Relaxed structures: ZnTe/MgS on ZnSe0.55Te0.45(001)

Each layer is strained to the substrate's lattice, and an alloy is one quasirandom cell.

Bulk ZnTe, strained in its (001) plane (ZnTe), relaxed in r2SCAN+rVV10:
{"group": "I-4m2", "cell": {"a": 4.133, "c": 6.347}, "sites": [["Te", "2d", 0, 0.5, 0.75], ["Zn", "2a", 0, 0, 0]]}

Bulk MgS, strained in its (001) plane (MgS), relaxed in r2SCAN+rVV10:
{"group": "Imm2", "cell": {"a": 4.133, "b": 4.133, "c": 5.335}, "sites": [["Mg", "2b", 0, 0.5, 0.1248], ["S", "2a", 0, 0, 0.8751]]}

A superlattice of the two layers (6 Mg, 6 S, 6 Te and 6 Zn atoms), relaxed in r2SCAN:
24
Lattice="4.133 0 0 0 4.133 0 0 0 35.1361" pbc="T T T"
Zn 0 0 0.776
Te 2.067 0 2.363
Zn 2.067 2.067 3.949
Te 0 2.067 5.539
Zn 0 0 7.13
Te 2.067 0 8.719
Zn 2.067 2.067 10.31
Te 0 2.067 11.899
Zn 0 0 13.489
Te 2.067 0 15.076
Zn 2.067 2.067 16.664
Te 0 2.067 18.247
Mg 0 0 20.027
S 2.067 0 21.369
Mg 2.066 2.067 22.704
S 0 2.066 24.032
Mg 0 0 25.364
S 2.067 0 26.694
Mg 2.066 2.067 28.027
S 0 2.067 29.357
Mg 0 0 30.691
S 2.067 0 32.021
Mg 2.066 2.067 33.353
S 0 2.067 34.681
